Relaxed structures from a DFT study of a free-standing (100) film of 4 cation layers cut from non-polar orthorhombic (Pbcn) HfO2; indexed on a 4.9 × 5.7 × 5.2 Å cell, bare

They can include metastable forms, forms that only their symmetry keeps from distorting, and reference structures, such as a clean host or a free molecule. Many lattices were held, and may come from another functional. Learned potentials proposed many of the starting structures, and made any amorphous part.

A film (8 Hf and 16 O atoms), relaxed in r2SCAN+rVV10:
24
Lattice="5.2045 0 0 0 5.7082 0 0 0 23.4" pbc="T T F"
O 0.443 0.556 6.979
O 3.045 5.175 6.979
Hf 4.067 0.812 8.041
Hf 1.464 4.919 8.041
O 2.245 0.598 9.225
O 4.847 5.132 9.225
O 4.816 2.303 9.307
O 2.213 3.428 9.307
Hf 1.273 1.896 10.472
Hf 3.875 3.834 10.472
O 3.005 2.238 11.569
O 0.402 3.493 11.569
O 0.403 0.639 11.831
O 3.005 5.092 11.831
Hf 3.875 0.98 12.928
Hf 1.273 4.75 12.928
O 2.213 0.573 14.093
O 4.816 5.157 14.093
O 4.847 2.278 14.175
O 2.245 3.452 14.175
Hf 1.464 2.064 15.359
Hf 4.067 3.666 15.36
O 3.045 2.321 16.421
O 0.443 3.41 16.421
